Relaxed surfaces of V17S32 (P1)

Miller indices refer to the conventional cell with roughly a = 13.3 Å, b = 13.3 Å, c = 8.8 Å, alpha = 138.8°, beta = 67.9°, gamma = 119.9°. A slab's termination, or an adsorbate's site, needn't be the most stable one. Unless it was free, the lattice is the bulk crystal's, which may come from another functional.

A (10-1) slab (64 S and 34 V atoms, net moment 42 μB), relaxed in r2SCAN with the first 41 atoms held:
98
Lattice="12.9633 0 0 -0.0267 13.2928 0 0 0 25.4025" pbc="T T F"
V 3.955 4.947 10.63
V 4.054 8.417 10.659
V 3.852 1.857 10.842
V 3.789 11.498 10.83
S 12.761 5.013 11.223
S 12.748 8.375 11.181
S 12.866 1.665 11.297
S 12.75 11.74 11.27
S 5.285 0.04 11.395
S 5.411 3.368 11.619
S 5.37 6.687 11.585
S 5.418 10.032 11.62
V 1.477 3.468 12.011
V 1.123 6.662 12.025
V 1.484 13.28 12.016
V 1.26 10.051 12.075
S 10.187 6.733 12.465
S 10.136 0.086 12.565
S 10.244 3.393 12.637
S 10.24 10.067 12.627
S 2.768 8.342 12.838
S 2.839 1.732 12.903
S 2.826 5.079 12.897
S 2.832 11.632 12.937
V 11.767 8.346 13.266
V 11.68 5.186 13.376
V 11.507 1.623 13.596
V 11.471 11.847 13.608
S 7.617 1.747 13.773
S 7.607 5.082 13.832
S 7.617 8.345 13.827
S 7.602 11.678 13.781
S 0.148 3.36 14.001
S 0.219 0.074 14.103
S 0.111 10.111 14.129
S 0.27 6.74 14.249
V 8.957 3.539 14.617
V 9.33 6.754 14.616
V 8.965 9.895 14.646
V 9.01 0.061 14.712
V 2.664 6.77 14.668
S 7.91 0.064 7.393
S 7.679 3.399 7.405
S 7.669 10.015 7.403
S 7.692 6.705 7.483
V 9.045 1.864 8.484
V 8.964 4.971 8.536
V 8.968 8.449 8.532
V 9.022 11.567 8.481
S 10.729 0.076 8.625
S 5.005 1.707 8.606
S 5.03 5.024 8.599
S 10.458 6.712 8.574
S 5.02 8.382 8.584
S 4.983 11.685 8.615
S 10.635 3.456 8.697
S 10.624 9.977 8.683
V 6.523 0.07 9.362
V 6.415 3.26 9.49
V 6.372 6.704 9.537
V 6.394 10.137 9.48
V 12.841 0.074 9.687
S 2.349 0.029 9.855
S 2.391 3.392 9.853
S 2.382 9.952 9.92
S 2.463 6.693 10.053
S 7.99 1.721 10.404
S 7.941 5.021 10.435
S 7.943 8.397 10.426
S 7.968 11.694 10.396
S 5.112 0.057 14.932
S 5.054 3.382 14.901
S 5.054 10.05 14.92
S 5.106 6.722 15.019
S 10.606 5.048 15.488
S 10.616 8.389 15.476
S 10.557 1.744 15.556
S 10.529 11.704 15.575
V 6.633 1.8 15.836
V 6.624 11.639 15.84
V 6.561 4.884 15.976
V 6.56 8.54 15.99
S 2.508 5.138 16.556
S 7.92 6.712 16.608
S 2.545 8.3 16.567
S 2.501 1.713 16.725
S 2.422 11.704 16.691
V 4.088 0.009 16.835
S 7.984 0.079 16.783
V 4.02 3.339 16.822
S 8.059 3.384 16.817
S 8.053 10.049 16.83
V 4.034 10.171 16.846
V 4.198 6.691 17.006
S 5.337 1.703 17.91
S 5.363 11.737 17.946
S 5.296 4.942 18.048
S 5.268 8.475 18.039

A (001) slab (64 S and 34 V atoms, net moment 38 μB), relaxed in r2SCAN with the first 49 atoms held:
98
Lattice="13.2928 0 0 -6.6031 11.5451 0 0 0 24.7546" pbc="T T F"
V 0.03 11.436 10.048
V 8.354 3.045 10.072
V 4.884 3.127 10.146
V -3.213 5.689 10.093
V 3.143 5.684 10.058
V -1.659 8.809 10.117
V 0.016 0.23 10.209
V 9.828 0.208 10.192
V 1.803 2.819 10.182
V 11.444 2.852 10.212
V 6.62 5.682 10.163
V -0.071 6.023 10.227
V 1.501 8.678 10.173
V -3.358 11.543 10.157
V 5.063 8.417 10.289
V 8.133 8.398 10.293
S -0.029 3.881 11.348
S 3.331 9.672 11.372
S 4.956 0.999 11.515
S -3.421 9.594 11.476
S 6.616 9.684 11.493
S 1.666 1.017 11.635
S 8.219 1.019 11.591
S 11.567 1.022 11.599
S 3.272 3.917 11.618
S 6.617 3.883 11.562
S 9.936 3.899 11.608
S 4.939 6.699 11.609
S 8.28 6.675 11.621
S -1.705 6.792 11.566
S 1.636 6.773 11.571
S -0.049 9.676 11.653
V 6.529 0.081 13.102
S 3.248 2.018 14.508
S -1.731 4.899 14.522
S 1.63 4.901 14.532
S 6.58 7.792 14.512
S 4.944 10.66 14.516
S 6.597 2.039 14.556
S 9.972 1.992 14.568
S 4.963 4.887 14.576
S 8.227 4.87 14.573
S -0.065 7.69 14.572
S -4.987 10.647 14.557
S 1.578 10.628 14.6
S -0.057 2.002 14.703
S -3.373 7.76 14.688
S 3.246 7.773 14.684
S -1.639 10.701 14.667
V 13.199 0.05 7.71
S 3.325 1.962 8.733
S 9.915 1.985 8.675
S -0.039 2.092 8.651
S -1.669 4.861 8.739
S 1.604 4.851 8.732
S 4.933 4.861 8.695
S 8.294 4.865 8.702
S 6.597 7.659 8.744
S -0.049 7.751 8.684
S -4.995 10.568 8.679
S -1.691 10.625 8.684
S 1.671 10.612 8.717
S 4.932 10.61 8.74
S 6.599 1.964 8.881
S -3.39 7.738 8.856
S 3.296 7.726 8.86
V 1.698 3.081 15.901
V 11.502 3.106 15.911
V 3.417 5.737 15.91
V 9.759 5.73 15.888
V 6.679 11.474 15.928
V 10.126 0.12 16.022
V 3.145 0.258 16.024
V 6.557 0.26 16.026
V 4.788 2.879 16.031
V -0.038 5.698 15.983
V 6.569 6.059 16.047
V 8.114 8.728 15.992
V 5.015 8.853 15.954
V 8.41 2.832 16.057
V -1.618 8.442 16.114
V 1.462 8.455 16.087
S 6.603 3.911 17.175
S -3.328 9.717 17.193
S -0.057 9.717 17.314
S 3.228 9.691 17.254
S 8.304 1.022 17.421
S 11.603 1.034 17.374
S 1.564 1.065 17.377
S -0.052 3.89 17.38
S 3.269 3.944 17.433
S 9.922 3.941 17.434
S -1.723 6.72 17.435
S 1.614 6.731 17.434
S 4.926 6.834 17.392
S 8.262 6.814 17.406
S 4.884 1.071 17.462
S 6.603 9.708 17.469

A (30-1) slab (128 S and 68 V atoms, net moment 84 μB), relaxed in r2SCAN with the first 73 atoms held:
196
Lattice="13.2928 0 0 -0.0084 20.9987 0 0 0 26.8101" pbc="T T F"
V 3.19 18.655 11.295
V 6.671 18.681 11.286
S 1.642 16.809 11.438
S 11.573 16.782 11.404
S 11.611 20.194 11.372
S 1.582 20.269 11.397
S 4.929 20.277 11.4
S 8.322 20.304 11.424
S 8.207 16.834 11.477
S 4.99 16.93 11.454
V -0.004 18.359 11.479
V 9.9 18.509 11.451
V 4.884 4.101 12.043
V 8.354 3.995 12.07
S 13.264 5.52 12.084
S 3.342 2.287 12.241
S 9.912 2.251 12.185
S 13.261 2.303 12.195
S 6.617 5.699 12.2
S 9.936 5.746 12.213
S 3.272 5.765 12.203
S 6.607 2.404 12.308
V 1.803 3.961 12.32
V 11.444 4.005 12.308
V 6.558 10.64 12.88
V 13.192 0.007 13.016
S 1.63 8.734 13.002
S 11.562 8.725 12.998
S 4.963 8.764 13.038
S 4.925 12.181 12.984
S 8.265 12.174 13.003
S 8.227 8.752 13.051
V 3.416 10.343 13.083
V 9.772 10.311 13.068
V 13.25 10.398 13.128
S 1.616 12.161 13.111
S 11.568 12.165 13.086
V 11.6 16.959 13.702
S 3.296 18.482 13.682
S 6.582 18.588 13.739
S 13.209 15.186 13.788
V 1.467 16.932 13.843
S 9.838 18.525 13.804
S 13.209 18.717 13.834
S 6.564 15.18 13.906
S 3.257 15.315 13.912
S 9.875 15.318 13.899
V 5.029 16.884 14.124
V 8.099 16.876 14.142
V 0.016 2.546 14.487
V 9.828 2.519 14.496
S 4.918 0.646 14.605
S 8.28 0.673 14.639
S 4.956 4.059 14.573
S 8.219 4.133 14.598
S 11.567 4.141 14.601
S 1.666 4.169 14.625
S 1.552 0.698 14.678
S 11.628 0.795 14.655
V 6.633 2.224 14.68
V 3.245 2.374 14.652
V 11.513 8.965 15.244
V 1.69 8.858 15.271
S 6.6 10.383 15.285
S 3.248 7.114 15.386
S 6.597 7.166 15.396
S 9.972 7.15 15.442
S 3.272 10.609 15.414
S 9.901 10.628 15.404
S 13.246 10.563 15.401
S 13.236 7.268 15.509
V 8.432 8.824 15.521
V 4.78 8.868 15.509
S 13.251 8.574 6.908
S 3.284 8.5 6.973
S 6.607 8.485 6.979
S 9.922 8.495 6.971
S 13.251 5.391 7.344
S 3.285 5.479 7.448
S 6.607 5.514 7.479
S 9.925 5.474 7.454
V 1.512 7.105 7.637
V 11.692 7.106 7.637
V 4.901 7.184 7.719
V 8.311 7.171 7.727
S 11.581 15.059 7.937
S 1.588 15.219 7.968
S 5.003 15.242 8.142
S 8.214 15.318 8.124
S 4.867 12.139 8.206
S 8.337 12.064 8.221
S 6.639 0.329 8.446
S 13.25 0.54 8.395
S 1.584 12.025 8.385
S 11.601 12.099 8.403
S 3.285 0.598 8.501
S 9.969 0.56 8.503
V 6.652 13.644 8.538
V 0.04 13.709 8.668
V 3.132 13.743 8.66
V 9.892 13.756 8.661
S 6.612 18.45 8.933
S 3.253 18.457 8.93
S 9.938 18.432 8.995
S 13.258 18.384 9.003
V 1.557 20.127 9.136
V 11.688 20.085 9.152
V 4.791 20.165 9.191
V 8.439 20.155 9.204
V 13.245 5.522 9.737
S 1.628 3.793 9.836
S 11.588 3.795 9.831
S 4.931 3.851 9.781
S 8.277 3.854 9.793
S 1.583 7.274 9.829
S 11.627 7.277 9.831
V 6.564 16.189 9.807
V 3.139 5.439 9.874
V 10.069 5.447 9.885
V 6.608 5.509 9.931
S 4.898 7.3 9.862
S 8.312 7.298 9.872
S 6.592 10.309 10.547
V 5.048 12.041 10.586
V 8.139 12.028 10.642
S 3.312 10.415 10.681
S 9.878 10.405 10.685
S 13.246 10.356 10.725
S 3.287 13.799 10.802
S 9.891 13.803 10.803
S 13.252 13.81 10.819
S 6.594 13.869 10.753
V 1.622 11.982 10.898
V 11.578 11.977 10.864
V 13.218 15.448 16.145
V 6.573 4.786 16.194
S 8.202 13.54 16.199
S 1.57 13.61 16.185
S 4.879 13.63 16.21
S 11.495 13.63 16.198
V 3.116 15.431 16.18
S 11.527 16.989 16.159
S 1.536 17.116 16.233
V 6.631 15.353 16.259
V 9.767 15.353 16.251
S 4.914 17.06 16.333
S 8.193 17.105 16.383
V 4.879 0.918 16.889
V 8.45 0.871 17.022
S 3.163 2.475 17.011
S 6.622 2.522 17.029
S 9.989 2.516 16.957
S 13.178 2.53 16.998
S 9.905 20.014 16.973
S 13.205 19.993 17.013
S 3.225 20.097 16.972
S 6.581 20.12 16.956
V 11.58 0.728 17.119
V 1.38 0.878 17.124
V 3.43 7.125 17.631
V 6.595 7.301 17.592
V 9.759 7.14 17.677
V 13.244 7.391 17.7
V 13.269 10.615 17.727
S 5.031 5.554 17.943
S 8.155 5.562 17.947
S 4.912 8.881 17.931
S 8.273 8.891 17.94
S 1.623 9.052 17.929
S 11.587 9.094 17.903
S 1.631 5.99 18.391
V 4.814 13.733 18.365
V 8.272 13.692 18.394
V 1.707 13.807 18.358
V 11.369 13.792 18.357
S 11.561 6.027 18.45
S 13.19 15.339 18.605
S 3.254 15.474 18.618
S 6.548 15.348 18.668
S 9.824 15.446 18.666
S 9.862 12.25 19.075
S 3.221 12.284 19.073
S 6.526 12.384 19.081
V 3.378 20.219 19.117
V 6.471 20.247 19.095
S 13.194 12.385 19.169
V 9.87 20.141 19.178
V 13.186 20.088 19.207
S 1.568 0.806 19.441
S 8.262 0.849 19.401
S 4.914 0.94 19.365
S 11.561 0.804 19.495
S 4.923 18.735 19.781
S 11.528 18.737 19.884
S 8.187 18.846 19.859
S 1.627 18.859 19.889

A (1-11) slab (64 S and 34 V atoms, net moment 42 μB), relaxed in r2SCAN with the first 38 atoms held:
98
Lattice="8.8489 0 0 3.8279 12.3159 0 0 0 29.6099" pbc="T T F"
V 7.749 2.976 11.735
V 9.598 9.284 11.699
V 3.35 2.833 11.766
V 2.016 6.402 11.792
V 8.222 12.124 11.774
S 4.039 5.121 11.928
S 5.485 2.081 12.045
S 2.971 8.335 12.038
S 10.513 11.341 12.047
S 8.663 1.55 13.491
S 7.486 4.69 13.456
S 6.273 7.767 13.537
S 4.897 10.831 13.502
V 2.158 0.734 13.71
V 8.555 7.124 13.681
V 6.947 10.051 13.786
V 9.589 3.614 13.933
S 10.492 5.895 14.044
S 2.97 2.847 14.116
S 9.311 9.125 14.098
S 8.044 12.1 14.131
S 4.897 5.409 15.484
S 3.65 8.467 15.479
S 11.286 11.594 15.506
S 6.129 2.37 15.564
V 7.123 4.558 15.806
V 8.237 1.594 15.93
V 5.805 7.494 15.862
V 4.67 10.495 15.936
S 1.539 0.494 15.995
S 8.03 6.721 16.009
S 6.785 9.76 16.142
S 9.288 3.639 16.232
S 4.914 0.001 17.538
S 2.392 6.203 17.582
S 3.76 3.145 17.676
S 10.099 9.309 17.651
V 10.986 11.503 17.679
S 6.144 2.369 7.279
S 4.883 5.455 7.268
S 3.684 8.539 7.286
S 11.273 11.618 7.328
S 1.409 0.46 7.432
S 9.048 3.547 7.362
S 7.819 6.653 7.448
S 6.48 9.694 7.437
V 7.003 4.535 7.823
V 8.269 1.532 7.858
V 5.789 7.508 7.856
V 4.53 10.689 7.9
S 9.932 9.268 9.322
S 3.546 3.136 9.353
S 2.307 6.223 9.397
S 4.915 0.073 9.453
V 5.627 2.307 9.593
V 4.496 5.338 9.642
V 3.294 8.285 9.618
V 10.826 11.283 9.663
S 7.99 1.319 10.033
S 5.495 7.476 10.041
S 6.739 4.43 10.059
S 4.228 10.548 10.062
S 2.308 0.791 11.374
S 8.694 7.064 11.382
S 7.377 10.046 11.419
S 9.961 3.908 11.542
V 4.548 5.403 17.789
V 3.415 8.312 17.853
V 5.862 2.018 17.959
S 8.066 1.292 18.233
S 6.728 4.364 18.194
S 4.258 10.537 18.191
S 5.601 7.469 18.262
S 7.496 10.072 19.443
S 2.386 0.774 19.456
S 1.259 3.841 19.485
S 8.785 7 19.481
V 2.22 6.115 19.896
V 8.422 12.269 19.917
V 3.483 2.78 19.957
V 6.51 5.979 19.971
V 9.725 9.427 19.979
S 4.304 5.096 20.242
S 2.941 8.283 20.237
S 5.606 2.012 20.328
S 10.627 11.386 20.28
V 2.032 0.688 21.64
V 9.748 3.606 21.581
V 8.557 6.899 21.638
V 7.072 9.954 21.583
S 7.616 4.768 21.79
S 6.367 7.679 21.795
S 5.061 10.835 21.949
S 8.815 1.609 21.983
S 2.939 2.755 22.296
S 10.498 5.797 22.263
S 9.152 9.027 22.324
S 7.923 12.023 22.271

A (100) slab (32 S and 17 V atoms, net moment 21 μB), relaxed in r2SCAN with the first 20 atoms held:
49
Lattice="8.8229 0 0 1.1648 8.7719 0 0 0 26.1137" pbc="T T F"
S 3.456 1.079 11.149
S 8.548 5.47 11.123
S 2.267 7.523 11.132
S 6.005 3.252 11.17
V 5.619 0.938 12.011
V 8.342 3.371 11.977
V 4.37 7.775 12.204
V 1.812 5.43 12.286
S 7.74 1.281 13.032
S 4.052 5.506 13.033
S 6.576 7.662 13.048
S 1.575 3.256 13.066
S 4.803 2.145 14.018
S 7.252 4.301 14.001
S 0.901 6.54 14.03
S 3.433 8.751 14.031
V 4.527 0.114 14.849
V 9.279 4.335 14.843
V 3.139 6.55 14.841
V 6.978 2.085 15.181
S 4.133 5.367 7.23
S 1.122 6.19 7.946
S 3.794 8.452 7.909
S 4.936 2.084 8.219
S 7.23 4.192 8.151
V 4.888 4.429 8.92
V 2.981 6.705 9.118
V 9.305 4.45 9.279
V 4.278 0.037 9.394
V 6.909 2.336 9.44
S 6.566 0.059 9.976
S 0.311 2.213 10.01
S 2.781 4.436 10.081
S 5.268 6.58 10.081
S 2.841 4.359 15.885
S 5.338 6.537 15.877
S 0.379 2.222 15.981
S 7.782 8.675 15.982
S 3.403 0.98 16.846
S 8.577 5.525 16.863
S 2.235 7.561 16.897
V 5.429 0.799 17.61
V 8.482 3.486 17.641
V 2.004 5.34 17.611
V 4.46 7.498 17.605
S 6.279 2.895 17.655
S 1.298 3.55 19.025
S 3.702 5.893 19.019
S 6.322 7.992 19.03

A (001) slab (64 S and 34 V atoms, net moment 42 μB), relaxed in r2SCAN with the first 49 atoms held:
98
Lattice="13.2928 0 0 -6.6031 11.5451 0 0 0 24.7986" pbc="T T F"
S -0.029 3.881 9.943
S 3.331 9.672 9.967
S 4.956 0.999 10.109
S -3.421 9.594 10.071
S 6.616 9.684 10.087
S 1.666 1.017 10.229
S 8.219 1.019 10.185
S 11.567 1.022 10.193
S 3.272 3.917 10.213
S 6.617 3.883 10.157
S 9.936 3.899 10.202
S 4.939 6.699 10.204
S 8.28 6.675 10.215
S -1.705 6.792 10.161
S 1.636 6.773 10.165
S -0.049 9.676 10.247
V 6.529 0.081 11.697
S 3.248 2.018 13.102
S -1.731 4.899 13.116
S 1.63 4.901 13.126
S 6.58 7.792 13.107
S 4.944 10.66 13.111
S 6.597 2.039 13.151
S 9.972 1.992 13.163
S 4.963 4.887 13.171
S 8.227 4.87 13.167
S -0.065 7.69 13.167
S -4.987 10.647 13.152
S 1.578 10.628 13.194
S -0.057 2.002 13.297
S -3.373 7.76 13.282
S 3.246 7.773 13.278
S -1.639 10.701 13.262
V 1.69 3.082 14.489
V 3.416 5.727 14.509
V 9.772 5.721 14.474
V 4.97 8.846 14.534
V 6.66 11.473 14.465
V 9.874 0.035 14.573
V 3.164 0.245 14.608
V 6.645 0.267 14.625
V 4.78 2.889 14.629
V 8.432 2.856 14.599
V -1.78 3.164 14.562
V -0.043 5.719 14.58
V 6.558 6.06 14.644
V 8.13 8.715 14.59
V 1.469 8.435 14.709
V -1.6 8.454 14.705
S 9.901 1.978 7.27
S 1.606 4.826 7.331
S 4.936 4.85 7.297
S -1.661 4.85 7.33
S 8.296 4.879 7.298
S -0.046 7.736 7.295
S 6.591 7.679 7.335
S 1.669 10.612 7.295
S -1.719 10.668 7.34
S 3.329 1.9 7.377
S -0.016 1.983 7.4
S -3.363 7.738 7.438
S 3.296 7.725 7.448
S -5.083 10.592 7.386
S 4.944 10.626 7.369
S 6.618 1.97 7.457
V 13.002 0.112 8.626
V 8.338 3.074 8.658
V -3.214 5.677 8.697
V 3.146 5.689 8.655
V -1.63 8.856 8.658
V 0.083 11.461 8.67
V 9.865 0.172 8.785
V 1.844 2.854 8.765
V 11.45 2.861 8.762
V 4.927 3.115 8.754
V 6.609 5.731 8.76
V 8.171 8.42 8.848
V 1.513 8.688 8.75
V -3.613 11.46 8.802
V -0.077 5.983 8.858
V 5.067 8.452 8.905
S 6.601 3.919 15.762
S -3.332 9.703 15.802
S 3.211 9.635 15.907
S -0.047 9.72 15.912
S 4.9 1.059 16.028
S 11.555 1.059 15.978
S -0.047 3.923 15.991
S 3.27 3.94 16.034
S 9.9 3.957 16.045
S -1.725 6.734 16.034
S 1.614 6.712 16.045
S 4.923 6.83 15.989
S 8.266 6.807 15.994
S 1.585 1.092 16.072
S 8.301 1.058 16.064
S 6.579 9.68 16.134
V 13.184 0.142 17.25

A (100) slab (32 S and 17 V atoms, net moment 21 μB), relaxed in r2SCAN with the first 16 atoms held:
49
Lattice="8.8229 0 0 1.1648 8.7719 0 0 0 25.1799" pbc="T T F"
V 8.342 3.371 11.043
V 5.619 0.938 11.077
V 4.37 7.775 11.271
V 1.812 5.43 11.352
S 7.74 1.281 12.098
S 1.575 3.256 12.132
S 4.052 5.506 12.099
S 6.576 7.662 12.114
S 4.803 2.145 13.084
S 7.252 4.301 13.067
S 0.901 6.54 13.097
S 3.433 8.751 13.098
V 4.527 0.114 13.915
V 9.279 4.335 13.909
V 3.139 6.55 13.907
V 6.978 2.085 14.247
S 1.153 6.292 7.096
S 3.644 8.448 7.078
S 7.168 4.313 7.241
S 4.851 2.173 7.289
V 5.039 4.333 8.397
V 9.208 4.546 8.376
V 2.857 6.852 8.432
V 4.235 0.175 8.461
V 6.9 2.315 8.464
S 6.519 0.069 9.035
S 0.316 2.303 9.035
S 2.746 4.556 9.12
S 5.153 6.652 9.129
S 8.477 5.545 10.224
S 3.404 1.154 10.255
S 6.001 3.27 10.271
S 2.103 7.698 10.297
S 2.818 4.332 14.948
S 5.371 6.563 14.936
S 0.359 2.144 15
S 7.859 8.701 15.014
S 2.249 7.552 15.949
S 3.575 0.994 15.981
S 6.003 3.232 16.047
S 8.547 5.366 15.974
V 1.97 5.282 16.676
V 4.539 7.545 16.663
V 5.864 1.005 16.779
V 8.224 3.091 16.76
S 3.663 5.939 18.032
S 1.25 3.701 18.054
S 6.205 8.003 18.055
S 7.575 1.458 18.186
